Relaxed surfaces of ScGa3O6 (R-3)

Miller indices refer to the conventional cell with roughly a = 5.1 Å, c = 27.3 Å. A slab's termination, or an adsorbate's site, needn't be the most stable one. Unless it was free, the lattice is the bulk crystal's, which may come from another functional.

A (0001) slab (12 Ga, 24 O and 4 Sc atoms), relaxed in r2SCAN:
40
Lattice="5.0722 0 0 -2.5361 4.3926 0 0 0 32.4946" pbc="T T F"
Ga 0 0 8.135
O 0.85 1.563 8.232
O -1.607 2.875 8.232
O 0.757 4.347 8.232
Ga 2.536 1.464 9.126
Ga 0 2.928 9.418
O 1.808 0.079 10.451
O 4.1 1.526 10.451
O 1.701 2.788 10.451
Sc 0 0 11.384
Sc 2.536 1.464 12.01
O 0.718 1.358 12.909
O -1.719 3.092 12.909
O 1.001 4.335 12.909
Ga 0 2.928 13.749
Ga 0 0 14.311
O -0.772 1.59 15.139
O 1.545 2.929 15.139
O -0.773 4.266 15.139
Ga 2.536 1.464 15.937
Ga 0 2.928 16.558
O 3.309 0.127 17.356
O 0.991 1.463 17.356
O 3.308 2.803 17.356
Ga 0 0 18.183
Ga 2.536 1.464 18.746
O 1.535 0.057 19.585
O 4.255 1.301 19.585
O 1.818 3.034 19.585
Sc 0 2.928 20.485
Sc 0 0 21.111
O 0.835 1.605 22.044
O -1.564 2.867 22.044
O 0.729 4.313 22.044
Ga 2.536 1.464 23.077
Ga 0 2.928 23.369
O 1.779 0.046 24.263
O 4.143 1.517 24.263
O 1.687 2.829 24.263
Ga 0 0 24.36

A (2-1-16) slab (30 Ga, 60 O and 10 Sc atoms), relaxed in r2SCAN:
100
Lattice="8.7853 0 0 2.9284 10.4212 0 0 0 26.2923" pbc="T T F"
O 5.956 1.953 8.016
Ga 5.927 0.199 8.22
O 8.912 1.893 8.23
O 10.379 6.863 8.28
O 3.079 1.843 8.548
O 7.199 6.711 8.459
O 4.643 6.664 8.599
Sc 5.981 8.212 8.557
O 10.372 9.791 8.582
O 7.322 9.859 8.665
Ga 7.377 2.995 8.849
Ga 4.456 3.162 8.763
O 5.952 4.224 8.828
Ga 0.275 0.242 8.935
Ga 1.554 2.97 8.908
O 8.824 4.245 9.042
O 4.496 9.471 8.968
O 2.936 4.337 9.066
Sc 8.884 6.335 9.271
Ga 3.004 6.411 9.282
Ga 5.856 5.802 9.823
Ga 3.873 0.749 10.017
O 4.39 2.581 10.642
O 5.958 7.751 10.637
Sc 10.091 9.262 10.582
O 2.758 7.745 10.721
O 7.455 2.664 10.763
O 1.382 2.774 10.841
O 8.783 0.16 10.867
O 8.839 7.747 10.911
O 5.719 0.333 10.959
O 4.32 5.378 11.037
Ga 2.954 3.97 11.124
Ga 8.752 4.206 11.062
O 10.259 5.411 11.069
O 7.323 5.508 11.133
Sc 4.387 8.943 11.109
O 2.717 0.148 11.228
Ga 5.885 2.236 11.829
Ga 8.844 1.656 12.03
Ga 7.286 7.389 11.961
Ga 10.29 6.937 12.2
O 10.361 8.856 12.835
O 8.703 3.757 12.912
Ga 4.46 5.492 12.894
O 3.055 3.917 13.02
O 5.73 3.863 12.992
O 7.259 1.354 13.073
O 7.124 8.955 13.085
Sc 8.793 10.119 13.136
Sc 2.921 0.302 13.156
O 4.59 1.467 13.207
O 4.455 9.067 13.219
O 8.658 6.504 13.272
O 5.984 6.558 13.3
Ga 7.254 4.929 13.398
O 3.011 6.664 13.38
O 1.352 1.566 13.457
Ga 1.423 3.484 14.093
Ga 4.428 3.033 14.331
Ga 2.869 8.765 14.262
Ga 5.829 8.185 14.464
O 8.997 10.273 15.065
Sc 7.327 1.478 15.183
O 4.391 4.914 15.16
O 1.455 5.01 15.223
Ga 2.961 6.215 15.23
Ga 8.76 6.451 15.168
O 7.394 5.044 15.256
O 5.995 10.088 15.333
O 2.875 2.675 15.381
O 2.93 10.261 15.425
O 10.332 7.647 15.452
O 4.259 7.757 15.529
O 8.956 2.676 15.571
Sc 1.623 1.159 15.711
O 5.756 2.67 15.655
O 7.324 7.841 15.65
Ga 7.841 9.672 16.275
Ga 5.858 4.619 16.47
Ga 8.71 4.01 17.01
Sc 2.83 4.086 17.022
O 8.778 6.084 17.226
O 7.218 0.95 17.324
O 2.89 6.176 17.251
Ga 4.336 7.427 17.444
Ga 10.16 7.451 17.384
Ga 11.438 10.179 17.357
O 5.761 6.197 17.464
Ga 7.258 7.259 17.529
O 4.391 0.562 17.627
O 1.342 0.63 17.71
Sc 5.733 2.21 17.736
O 7.071 3.757 17.694
O 8.635 8.578 17.745
O 4.515 3.71 17.834
O 1.335 3.558 18.012
O 2.802 8.528 18.063
Ga 5.787 10.222 18.073
O 5.757 8.468 18.276

A (02-21) slab (30 Ga, 60 O and 10 Sc atoms), relaxed in r2SCAN:
100
Lattice="5.0722 0 0 -2.5361 18.2657 0 0 0 25.9139" pbc="T T F"
O 3.612 8.29 7.412
O 2.077 14.793 7.464
O 0.785 6.518 7.727
Sc 2.863 10.135 7.81
O -1.154 12.021 7.881
Ga 2.571 6.893 8.021
O 0.915 10.151 7.991
O 3.711 1.281 8.268
Ga 2.789 13.363 8.318
Ga 2.718 16.068 8.554
O 1.199 3.604 8.737
O -0.724 16.842 8.691
Ga 0.202 5.207 8.894
O 3.426 5.454 8.905
Sc 0.134 8.472 8.902
Ga -0.033 2.223 8.982
Ga 0.091 11.447 9.364
Sc 2.699 0.275 9.547
O 1.986 7.935 9.477
O -1.35 10.075 9.593
O 1.685 12.502 9.573
O -1.599 14.597 9.727
O 1.588 16.841 9.813
O 0.881 1.039 10.118
Ga -0.019 15.679 10.112
O 4.159 3.279 10.31
Ga 2.465 4.091 10.298
O 1.114 5.518 10.55
O -0.658 7.587 10.728
O 0.947 10.206 10.661
Ga 2.613 6.973 10.902
Ga 2.642 10.9 10.96
O -1.019 12.315 11.009
Ga 2.559 13.703 11.196
O 0.854 14.545 11.338
Sc -2.458 17.761 11.412
O 3.567 0.921 11.476
O -0.653 16.833 11.467
Ga -0.074 2.398 11.79
O 3.346 5.417 11.85
O 1.71 3.144 11.863
Ga 0.046 6.228 12.049
Sc 0.014 9.13 12.053
O 1.546 7.617 12.259
O 1.758 12.303 12.37
O 3.299 10.01 12.491
Ga -0.011 13.062 12.523
O -1.466 14.467 12.662
O 0.742 0.876 12.88
Ga 2.5 1.608 12.896
Ga 0.036 15.954 13.018
O 1.794 16.685 13.034
O 4.002 3.094 13.252
Ga 2.547 4.499 13.391
O -0.763 7.552 13.423
O 0.778 5.258 13.543
O 0.99 9.944 13.655
Sc 2.522 8.432 13.861
Ga 2.49 11.334 13.865
O -0.81 12.144 14.064
O 0.826 14.417 14.05
Ga 2.61 15.163 14.124
O 3.189 0.729 14.446
O -1.031 16.641 14.438
Sc 2.458 18.066 14.502
O 1.682 3.016 14.576
Ga -0.023 3.858 14.718
O 3.555 5.246 14.904
Ga -0.106 6.661 14.954
Ga -0.077 10.589 15.012
O 3.195 9.975 15.186
O 1.589 7.356 15.253
O 1.422 12.043 15.364
Ga 0.071 13.471 15.616
O -1.623 14.282 15.604
Ga 2.555 1.882 15.802
O 1.655 16.522 15.796
O 0.948 0.72 16.101
O 4.135 2.964 16.187
O 0.851 5.06 16.341
O 3.886 7.486 16.32
O 0.55 9.627 16.437
Sc -0.163 17.287 16.367
Ga 2.445 6.114 16.55
Ga 2.569 15.338 16.932
Sc 2.402 9.09 17.012
O -0.89 12.107 17.009
Ga 2.334 12.355 17.02
O 3.26 0.72 17.223
O 1.337 13.957 17.177
Ga -0.182 1.494 17.36
Ga -0.253 4.199 17.596
O -1.175 16.28 17.646
O 1.622 7.41 17.923
Ga -0.035 10.669 17.893
O 3.69 5.54 18.033
Sc -0.326 7.427 18.104
O 1.751 11.044 18.187
O 0.459 2.769 18.45
O -1.076 9.272 18.502

A (11-23) slab (30 Ga, 60 O and 10 Sc atoms), relaxed in r2SCAN:
100
Lattice="8.7853 0 0 -1.4642 9.4501 0 0 0 27.1736" pbc="T T F"
O -0.035 3.323 7.536
O 3.24 4.31 7.754
O 5.861 4.338 7.803
Sc 7.768 1.225 7.9
O 2.965 1.804 8.101
Ga 4.526 2.848 8.116
Ga 1.711 3.242 8.265
O 5.867 8.775 8.43
O 5.882 1.602 8.49
Ga 7.568 4.391 8.548
O -0.032 8.095 8.763
O 2.529 8.431 8.789
O 0.558 1.201 8.938
Ga 4.487 5.271 8.929
Sc 2.493 0.341 9.432
Ga 1.401 6.962 9.37
Ga 7.068 7.703 9.358
O -0.03 5.595 9.495
Sc 4.159 9.118 9.634
O 5.955 6.168 9.71
O 2.959 5.872 9.949
O 4.498 3.583 10.001
O 7.497 3.36 10.13
O 1.465 3.428 10.151
Ga 0.08 1.915 10.631
Ga 5.887 2.435 10.709
O 7.197 0.947 10.862
O 4.529 0.98 10.875
Ga 2.968 4.083 11.136
O 1.463 7.745 11.108
Ga 0.029 4.641 11.194
O 7.143 7.883 11.234
O 1.514 0.863 11.27
O 4.471 7.862 11.319
Ga 5.896 6.29 11.688
Ga 2.968 6.815 11.822
O 1.596 5.203 12.167
O 4.292 5.253 12.192
Sc 0.031 8.477 12.245
O 7.336 5.156 12.288
O 0.037 2.874 12.368
Sc 5.812 9.115 12.409
O 3.104 2.819 12.593
O 5.742 2.795 12.589
Ga 4.362 1.217 12.775
Ga 1.508 1.791 13.119
O 2.846 0.288 13.401
O 0.154 0.28 13.477
Ga 7.323 3.453 13.487
O 5.957 7.193 13.511
O 5.756 0.216 13.663
Ga 4.391 3.956 13.687
O 2.775 7.129 13.696
O 0.082 7.12 13.773
Ga 1.42 5.617 14.054
Ga 7.352 6.192 14.399
O -0.175 4.589 14.581
O 5.972 4.613 14.584
O 2.891 4.535 14.806
Sc 4.438 7.744 14.764
O 4.377 2.253 14.885
Sc 1.433 8.381 14.929
O 1.332 2.205 15.006
O 7.422 2.155 14.982
Ga -0.039 0.594 15.352
Ga 5.817 1.118 15.486
O 1.415 6.545 15.904
O 3.107 8.975 15.94
O 5.779 8.996 15.855
Ga 2.899 2.767 15.98
Ga -0.039 3.326 16.038
O 0.001 9.114 16.066
O 7.185 6.429 16.299
O 4.517 6.462 16.311
Ga 5.827 4.974 16.465
Ga 2.849 5.493 16.542
O 1.463 3.98 17.022
O 4.216 4.048 17.044
O -0.03 1.536 17.225
O 7.215 3.826 17.172
O 5.758 1.24 17.463
Sc 6.091 7.741 17.54
O 2.958 1.814 17.679
Sc 0.435 7.068 17.741
Ga 1.527 0.446 17.803
Ga 3.181 9.156 17.816
Ga 7.227 2.137 18.245
O 2.371 6.208 18.236
O -1.064 8.427 18.385
O 1.496 8.763 18.411
Ga 4.145 3.017 18.626
O 5.832 5.806 18.684
O 4.382 8.084 18.744
Ga 1.217 4.166 18.909
Ga 7.187 4.56 19.057
O -0.037 5.604 19.073
Sc 3.945 6.183 19.273
O -0.312 3.099 19.42
O 5.853 3.071 19.37
O 2.964 4.085 19.638

A (10-14) slab (18 Ga, 36 O and 6 Sc atoms), relaxed in r2SCAN:
60
Lattice="5.0722 0 0 0 10.8248 0 0 0 24.6457" pbc="T T F"
O 1.668 5.197 7.544
O 0.794 8.071 7.454
O 0.693 2.522 7.645
O 1.759 10.745 7.613
Sc 2.426 7.044 7.702
Ga 0.134 4.28 8.02
Ga 0.164 9.819 8.005
Ga 2.308 1.693 8.078
O 4.082 5.757 8.432
O 3.587 8.671 8.506
O 4.08 0.473 8.595
O 3.463 3.144 8.598
Sc 5.055 7.332 9.349
Ga 2.602 10.102 9.318
Ga 4.984 1.958 9.42
Ga 2.549 4.697 9.351
O 1.887 6.632 9.725
O 0.869 9.336 9.746
O 0.782 3.982 9.839
O 1.687 1.276 9.865
O 3.248 10.308 11.121
O 4.263 2.182 11.194
O 3.322 4.844 11.172
O 4.259 7.528 11.235
Ga 2.546 6.724 11.542
Sc 0.003 9.531 11.534
Ga 2.51 1.399 11.575
Ga 0 4.082 11.569
O 1.013 5.56 12.295
O 1.54 8.183 12.271
O 0.996 0.265 12.375
O 1.524 2.888 12.351
Ga 5.062 1.724 13.103
Ga 2.536 4.366 13.076
Ga 0.026 7.049 13.071
Sc 2.533 9.741 13.111
O 3.349 0.92 13.411
O 4.286 3.604 13.474
O 3.345 6.266 13.452
O 4.361 8.965 13.525
O 1.754 4.467 14.807
O 0.849 7.172 14.781
O 0.649 1.816 14.921
O 1.667 9.937 14.9
Ga 2.625 6.49 15.226
Sc 2.553 1.117 15.297
Ga 5.059 3.751 15.295
Ga 5.006 9.17 15.328
O 4.145 5.304 16.048
O 3.529 7.975 16.051
O 4.021 10.602 16.14
O 3.526 2.691 16.214
Ga 2.402 4.168 16.626
Ga 0.228 6.755 16.567
Ga 2.372 9.454 16.641
Sc 0.11 1.404 16.944
O 1.843 5.926 17
O 0.778 8.528 17.033
O 0.868 3.252 17.102
O 1.742 0.378 17.191

A (11-29) slab (36 Ga, 72 O and 12 Sc atoms), relaxed in r2SCAN:
120
Lattice="8.7853 0 0 -1.4642 11.8642 0 0 0 26.1088" pbc="T T F"
O 3.105 8.616 7.383
O 1.478 0.218 7.505
Sc 1.645 2.102 7.489
O 0.223 9.117 7.647
O 2.861 11.388 7.561
Ga 4.283 10.025 7.693
O 5.429 11.665 7.679
Ga 1.227 10.599 7.817
O 5.822 8.829 7.899
O -0.12 2.407 8.22
O 5.855 5.248 8.296
O 5.772 2.758 8.388
Ga 5.919 7.065 8.377
O 3.168 2.577 8.562
Ga 7.337 3.717 8.646
O 2.898 5.362 8.566
Ga 2.949 7.312 8.592
Sc 8.513 0.146 8.693
Sc 5.486 0.793 8.821
Ga 4.382 4.102 8.856
O -0.249 5.158 8.951
Ga 0.014 8.664 9.4
O 7.266 7.484 9.635
O 4.369 10.349 9.619
O 1.441 7.309 9.707
O 4.509 7.396 9.659
O 1.255 10.349 9.742
Ga 1.441 5.287 9.844
O 7.367 10.298 9.79
Ga 5.846 9.221 9.883
O 1.296 1.046 10.311
O 7.428 0.962 10.349
Ga 2.916 2.1 10.435
Ga 7.512 5.804 10.513
O 4.294 0.785 10.567
O 7.329 3.696 10.633
O 1.556 3.598 10.727
O 4.268 3.651 10.747
Ga -0.012 2.414 10.86
Sc 2.87 10.453 10.894
Sc -0.064 11.052 11.205
O 2.846 5.926 11.501
Ga 4.452 7.009 11.529
O 0.076 8.781 11.484
O 5.935 5.737 11.564
O 0.223 5.901 11.584
O 5.687 8.666 11.68
Ga 1.491 7.466 11.79
O 3.033 8.594 11.79
Ga 5.842 3.762 11.889
Ga 7.225 0.46 12.188
Ga 2.927 4.215 12.289
O 1.571 11.172 12.449
O 4.246 11.21 12.397
O 2.908 2.171 12.503
O 7.164 11.048 12.582
Ga 4.356 0.869 12.655
O -0.146 1.968 12.708
O 5.962 1.993 12.656
Sc 7.357 8.82 12.824
Sc 4.357 9.362 13.284
O 4.538 4.351 13.401
O 7.216 4.325 13.453
Ga 0.037 5.449 13.453
O 4.55 7.134 13.527
O 1.485 4.147 13.605
O 1.357 7.01 13.66
O 7.468 6.973 13.712
Ga 1.465 2.103 13.82
Ga 5.953 5.859 13.92
Ga 7.336 2.557 14.22
O -0.105 9.588 14.319
Ga 1.437 10.716 14.319
O 6.026 9.517 14.429
O 4.17 0.417 14.525
O 7.243 0.581 14.545
O 1.546 0.393 14.608
O 2.852 9.401 14.625
Ga 7.262 11.173 14.58
Sc 2.992 7.13 14.904
Ga 4.405 3.905 15.249
Sc 0.059 7.729 15.215
O 0.125 2.668 15.362
O 2.837 2.72 15.382
O 5.849 2.622 15.476
O 0.099 5.533 15.542
Ga 5.666 0.514 15.596
Ga 1.476 4.219 15.674
O 3.097 5.272 15.798
O 5.75 5.357 15.76
Ga 5.868 8.962 16.226
Ga 2.951 1.032 16.265
O 4.347 7.885 16.319
O 1.673 7.833 16.367
O 7.204 10.786 16.45
O 1.487 10.874 16.402
O 7.345 7.834 16.49
O 4.447 10.699 16.474
Ga 2.914 9.518 16.709
O 4.641 1.16 17.158
Ga 0.011 2.217 17.253
Sc 7.692 5.526 17.288
Sc 4.664 6.172 17.416
O 1.495 0.956 17.543
Ga 5.841 2.602 17.462
O 1.225 3.741 17.547
Ga -0.021 10.871 17.517
O 7.406 3.561 17.721
Ga 5.795 11.118 17.732
O 7.323 1.07 17.812
O 4.513 3.912 17.889
O 5.892 9.353 18.21
Ga 1.702 7.584 18.292
O 6.285 6.518 18.43
Ga 7.431 8.158 18.416
O 0.067 6.794 18.548
O 2.705 9.065 18.461
Sc 2.748 4.216 18.62
O 2.914 6.1 18.603
O -0.177 9.567 18.725

A (01-12) slab (18 Ga, 36 O and 6 Sc atoms), relaxed in r2SCAN:
60
Lattice="5.0722 0 0 0 9.5629 0 0 0 27.0509" pbc="T T F"
O 3.731 1.461 7.266
O 1.042 6.161 7.595
Ga 0.105 2.012 8.13
O 3.839 8.013 8.064
Ga 2.666 6.62 8.206
O 1.366 3.342 8.308
Sc 2.891 0.202 8.436
O 0.921 0.439 8.746
Ga 0.349 4.906 8.703
O 3.571 5.103 8.895
O 4.288 2.663 9.722
Sc 0.12 8.27 9.651
O 1.938 7.447 9.794
Ga 2.621 3.552 9.863
O 3.685 0.164 10.381
O 1.169 4.909 10.439
Ga 0.013 1.534 10.998
Ga 2.597 6.24 11.047
O 4.376 6.918 11.14
O 1.812 2.271 11.163
O 0.875 9.405 11.522
O 3.389 4.506 11.659
Ga 2.595 0.518 11.936
Ga 0.065 5.236 12.062
O 1.552 6.583 12.542
O 4.068 1.878 12.552
Sc 5.071 8.066 12.789
Ga 2.538 3.225 12.873
O 0.811 3.98 13.291
O 3.256 8.858 13.254
O 1.725 1.547 13.76
O 4.352 6.232 13.797
Ga 5.07 2.303 14.178
Sc 2.537 7.024 14.262
O 3.54 3.649 14.499
O 0.984 8.508 14.509
Ga 2.471 0.291 14.989
Ga 5.013 5.01 15.115
O 4.219 1.022 15.392
O 1.661 5.685 15.529
O 0.724 3.257 15.888
O 3.232 8.172 15.911
Ga 5.011 8.85 16.004
Ga 2.523 3.993 16.053
O 1.367 0.619 16.612
O 3.923 5.364 16.67
Ga 4.987 1.976 17.188
O 3.321 2.864 17.329
O 0.598 7.643 17.257
Sc 2.416 6.82 17.4
O 4.037 0.424 18.156
Ga 2.187 0.622 18.348
O 1.615 5.089 18.305
Sc 4.717 5.325 18.615
O 1.17 2.185 18.743
Ga 4.942 8.47 18.845
Ga 2.431 3.515 18.921
O 3.77 7.077 18.986
O 1.494 8.929 19.456
O 3.877 4.066 19.785

A (10-17) slab (24 Ga, 48 O and 8 Sc atoms), relaxed in r2SCAN:
80
Lattice="5.0722 0 0 -2.5361 13.7086 0 0 0 26.4093" pbc="T T F"
O 2.241 4.536 6.914
O 2.97 7.972 7.512
Ga 2.348 2.954 7.606
O 3.155 1.333 7.736
Sc 2.728 6.161 7.971
Ga 4.816 0.634 8.349
O 0.651 2.365 8.289
O 1.692 12.55 8.353
O -0.521 5.518 8.665
O 0.799 9.886 8.92
Ga 0.142 11.674 8.933
Sc 2.563 8.952 9.076
O -1.08 13.427 9.123
Ga -0.223 3.769 9.169
O 3.086 3.228 9.491
Ga 2.491 1.19 9.719
O 1.784 6.918 9.72
O -1.465 10.813 9.672
O 4.249 0.758 10.199
Ga 2.592 12.328 10.162
Ga 0.075 6.346 10.296
O -0.962 7.92 10.472
O 0.74 4.368 10.644
Sc 0.063 9.628 10.838
O 0.858 11.764 10.758
Ga 2.473 3.819 11.247
O 1.683 1.868 11.277
O 3.518 5.416 11.432
O 1.879 8.991 11.457
Ga 2.575 7.114 11.576
Ga -0.037 1.23 11.891
O -1.836 12.984 11.861
O 4.024 2.875 12.206
O 0.795 6.425 12.226
Ga -0.05 4.512 12.542
Sc -0.006 12.328 12.452
O -0.799 10.337 12.648
O 3.519 0.351 12.902
O 1.705 3.843 13.103
Ga 2.562 9.63 13.102
Ga 2.51 1.938 13.308
O 3.367 7.725 13.307
O 1.553 11.217 13.508
O 0.799 1.23 13.761
Ga 0.05 7.055 13.867
Sc 2.542 12.948 13.958
O -0.795 5.143 14.184
O 1.048 8.693 14.204
Ga 0.037 10.337 14.518
O -0.7 12.292 14.548
Ga 2.497 4.453 14.833
O 3.193 2.576 14.953
O 1.554 6.151 14.978
O -1.683 9.7 15.133
Ga 2.6 7.749 15.162
Sc -0.063 1.939 15.571
O 1.678 13.512 15.651
O -0.74 7.199 15.765
O 0.962 3.648 15.938
Ga -0.075 5.222 16.113
O 0.823 10.809 16.211
Ga -0.056 12.948 16.247
O 1.465 0.755 16.737
O 3.288 4.65 16.69
Ga 2.582 10.378 16.69
O 1.986 8.34 16.918
Ga 0.223 7.799 17.241
Sc 2.509 2.616 17.333
O -1.456 11.849 17.286
O 4.273 1.682 17.489
Ga 2.394 13.602 17.476
O 0.521 6.049 17.745
O -0.651 9.203 18.12
Ga 0.256 10.934 18.06
O 0.844 12.726 18.056
Sc 2.344 5.406 18.438
O 1.917 10.234 18.673
Ga 2.724 8.613 18.803
O 2.102 3.596 18.897
O 2.831 7.032 19.495

A (01-18) slab (24 Ga, 48 O and 8 Sc atoms), relaxed in r2SCAN:
80
Lattice="5.0722 0 0 0 14.8352 0 0 0 25.8825" pbc="T T F"
O 1.617 10.707 7.447
O 1.465 3.102 7.66
O 4.439 9.207 8.233
O 0.827 5.818 8.345
O 4.288 1.813 8.409
Sc 0.2 11.448 8.418
O 0.769 13.492 8.373
Ga 0.199 3.899 8.668
Ga 0.144 7.634 8.725
Sc 2.645 9.888 8.809
Ga 2.619 2.422 8.852
Ga 0.092 0.345 8.975
O 3.481 4.313 9.196
Ga 2.487 5.955 9.236
O 1.877 7.978 9.283
O 3.329 11.96 9.295
Ga 2.397 13.57 9.346
O 1.877 0.688 9.509
O 4.063 6.926 10.042
O 1.063 10.787 10.2
O 4.063 14.447 10.347
O 1.03 3.318 10.36
O 3.408 9.81 10.991
O 1.9 5.837 11.058
O 3.37 2.262 11.191
O 1.772 13.366 11.155
Sc 2.567 8.014 11.302
Ga 2.572 11.578 11.33
Ga 2.526 4.02 11.437
Ga 2.581 0.559 11.458
Sc 0.011 6.296 11.726
Ga 0.06 10.171 11.708
Ga 0.035 2.63 11.87
Ga 0.015 13.796 11.872
O 0.699 8.366 11.98
O 0.796 0.862 12.14
O 4.315 12.041 12.107
O 4.232 4.518 12.168
O 3.569 7.27 12.911
O 1.546 10.938 12.883
O 1.503 3.514 12.971
O 3.527 14.681 12.999
O 0.84 6.266 13.715
O 4.276 9.921 13.743
O 0.757 13.578 13.775
O 4.373 2.418 13.902
Ga 5.038 8.153 14.013
Ga 5.057 11.823 14.011
Ga 5.012 0.612 14.175
Sc 5.061 4.488 14.156
Ga 2.546 6.763 14.445
Ga 2.492 10.225 14.425
Sc 2.505 2.77 14.581
Ga 2.501 14.041 14.552
O 1.702 8.522 14.692
O 3.3 12.253 14.728
O 3.173 4.946 14.824
O 1.664 0.974 14.891
O 4.042 7.466 15.523
O 1.009 11.172 15.536
O 4.009 14.832 15.682
O 1.01 3.858 15.84
O 3.195 10.096 16.374
Ga 2.675 12.049 16.537
O 3.195 2.806 16.6
Ga 2.585 4.829 16.647
O 1.743 13.659 16.588
O 1.592 6.471 16.686
Ga 4.98 10.439 16.907
Ga 2.453 8.362 17.031
Sc 2.428 0.896 17.074
Ga 4.928 3.15 17.157
Ga 4.873 6.885 17.215
O 4.246 4.966 17.537
O 0.784 8.97 17.473
O 4.303 12.127 17.51
Sc 4.872 14.171 17.465
O 0.633 1.577 17.649
O 3.607 7.681 18.223
O 3.455 0.076 18.436

A (1 0 -1 10) slab (30 Ga, 60 O and 10 Sc atoms), relaxed in r2SCAN:
100
Lattice="5.0722 0 0 0 17.2414 0 0 0 26.4193" pbc="T T F"
O 2.882 2.411 7.253
O 2.237 16.118 7.279
O 0.373 11.239 7.384
O 4.565 7.95 7.584
Sc 2.697 0.662 8.002
Ga 4.968 6.268 8.092
Ga 0.215 9.577 8.091
O 0.635 4.576 8.246
Ga 2.296 14.616 8.157
Sc 2.441 3.623 8.604
O 3.098 13.035 8.583
O 1.903 9.008 8.729
Ga 4.833 12.32 8.691
O 4.513 0.132 8.779
O 3.315 5.7 8.785
O 0.587 14.163 8.826
Ga 2.459 7.291 9.249
Ga 4.848 15.692 9.516
O 1.723 1.729 9.584
O 4.295 10.503 9.6
O 0.782 6.62 9.786
O 3.102 15.2 9.966
O 4.062 2.83 10.145
Ga 0.02 1.213 10.249
Ga 2.564 9.985 10.249
Sc 0.027 4.555 10.307
O 1.56 11.628 10.316
Ga 2.591 13.184 10.53
O 3.285 8.031 10.722
O 0.739 16.556 10.888
O 1.831 4.044 10.963
O 4.321 12.797 11.079
Ga 2.541 2.197 11.392
Sc 0.011 7.521 11.418
Ga 0.026 10.948 11.398
O 3.505 0.499 11.5
O 1.032 9.267 11.46
Ga 2.479 16.093 11.562
O 4.258 5.534 11.902
O 1.729 14.184 11.941
O 0.771 1.631 12.142
O 3.396 10.281 12.101
Ga 2.545 4.947 12.504
O 1.554 6.581 12.595
Ga 5.061 13.666 12.62
Sc 2.54 8.37 12.746
O 4.052 15.348 12.688
Ga 5.041 17.025 12.752
O 3.338 3.094 13.001
O 0.705 11.778 13.027
O 4.367 7.783 13.392
O 1.734 16.467 13.418
Ga 0.031 2.536 13.668
O 1.02 4.213 13.731
Sc 2.532 11.191 13.673
Ga 0.011 5.896 13.799
O 3.518 12.981 13.824
Ga 2.527 14.614 13.915
O 4.302 0.689 14.277
O 1.676 9.28 14.319
O 3.343 5.377 14.478
O 0.814 14.027 14.518
O 1.567 1.82 14.919
Ga 2.593 3.468 14.857
Ga 2.531 0.122 15.027
Ga 5.046 8.613 15.021
O 4.04 10.294 14.959
Sc 5.062 12.04 15.001
O 0.752 6.764 15.34
O 4.333 3.005 15.531
O 3.241 15.517 15.456
O 1.787 11.53 15.697
Ga 2.481 6.377 15.889
O 3.513 7.933 16.103
Sc 5.045 15.006 16.112
Ga 5.052 1.107 16.17
Ga 2.509 9.576 16.17
O 1.01 16.731 16.274
O 1.97 4.361 16.453
O 4.291 12.941 16.633
O 3.349 0.59 16.835
O 0.777 9.058 16.819
Ga 0.225 3.869 16.903
Ga 2.613 12.27 17.17
O 0.559 2.188 17.64
O 4.486 5.398 17.593
O 1.757 13.861 17.634
Ga 0.24 7.241 17.728
O 3.169 10.553 17.691
O 1.975 6.526 17.836
Sc 2.631 15.938 17.815
O 4.438 14.985 18.174
Ga 2.776 4.946 18.263
Ga 4.857 9.984 18.328
Ga 0.104 13.293 18.327
Sc 2.375 1.658 18.417
O 0.507 11.611 18.836
O 4.699 8.322 19.035
O 2.835 3.443 19.14
O 2.19 17.15 19.166

A (11-20) slab (30 Ga, 60 O and 10 Sc atoms), relaxed in r2SCAN:
100
Lattice="8.7853 0 0 2.9284 9.1035 0 0 0 27.0683" pbc="T T F"
O 10.496 7.379 7.388
O 7.303 8.54 7.439
O 4.687 7.947 7.635
O 3.862 2.885 7.726
O 9.811 3.477 7.745
O 7.219 3.296 7.874
Ga 6.218 7.205 8.22
Sc 9.167 8.436 8.217
Sc 3.246 0.914 8.285
Ga 3.197 7.158 8.37
Ga 5.57 2.878 8.546
Ga 8.675 2.131 8.556
Ga 2.65 4.102 8.6
Ga 8.598 4.689 8.597
O 7.457 0.817 8.91
O 4.005 5.499 8.95
O 7.33 5.961 8.978
O 10.177 5.435 9.339
O 1.464 1.307 9.374
O 4.863 1.28 9.431
O 6.1 8.096 9.932
O 8.569 3.358 10.174
O 2.872 7.798 10.158
O 8.986 7.839 10.209
O 5.647 3.615 10.304
O 2.997 3.41 10.366
Ga 4.322 4.991 10.796
Sc 7.303 0.316 10.888
Ga 10.258 6.453 10.922
Ga 7.376 7.131 10.943
Sc 4.472 8.818 10.855
Ga 4.399 2.09 11.129
Ga 1.405 2.593 11.08
Ga 7.22 4.225 11.225
O 5.96 5.757 11.61
O 2.808 1.219 11.732
O 8.574 5.651 11.736
O 8.946 1.191 11.818
O 2.939 5.642 11.94
O 5.86 1.218 12.033
O 10.322 7.882 12.465
O 4.419 3.371 12.658
O 4.507 7.923 12.738
O 7.161 7.95 12.662
O 1.295 3.443 12.819
O 7.401 3.425 12.897
Ga 5.873 6.566 13.412
Sc 2.888 0.347 13.549
Ga 2.939 4.236 13.485
Ga 2.954 7.101 13.477
Sc 8.826 8.757 13.519
Ga 8.759 2.003 13.591
Ga 8.774 4.868 13.583
Ga 5.841 2.538 13.657
O 4.312 5.679 14.171
O 10.419 5.66 14.249
O 7.207 1.18 14.33
O 4.553 1.153 14.406
O 7.295 5.732 14.41
O 1.392 1.222 14.604
O 5.854 7.885 15.035
O 8.775 3.462 15.128
O 3.14 3.453 15.333
O 2.767 7.913 15.251
O 8.906 7.884 15.337
O 5.753 3.346 15.458
Ga 4.493 4.878 15.843
Ga 7.315 7.013 15.94
Ga 10.309 6.511 15.988
Ga 4.337 1.973 16.125
Ga 1.455 2.65 16.146
Sc 7.241 0.286 16.213
Sc 4.411 8.788 16.181
Ga 7.391 4.112 16.272
O 8.717 5.693 16.702
O 6.067 5.489 16.764
O 2.728 1.265 16.859
O 8.841 1.305 16.91
O 3.144 5.745 16.894
O 5.614 1.007 17.136
O 6.851 7.823 17.637
O 1.536 3.668 17.73
O 10.25 7.797 17.694
O 4.384 3.142 18.09
O 7.708 3.605 18.118
O 4.257 8.287 18.158
Ga 3.116 4.414 18.471
Ga 9.064 5.002 18.468
Ga 6.143 6.225 18.523
Ga 3.039 6.973 18.513
Ga 8.517 1.946 18.698
Ga 5.496 1.899 18.848
Sc 8.468 8.189 18.783
Sc 2.547 0.667 18.851
O 4.495 5.807 19.194
O 1.903 5.627 19.323
O 7.852 6.218 19.342
O 7.027 1.157 19.434
O 4.41 0.564 19.629
O 1.218 1.724 19.68
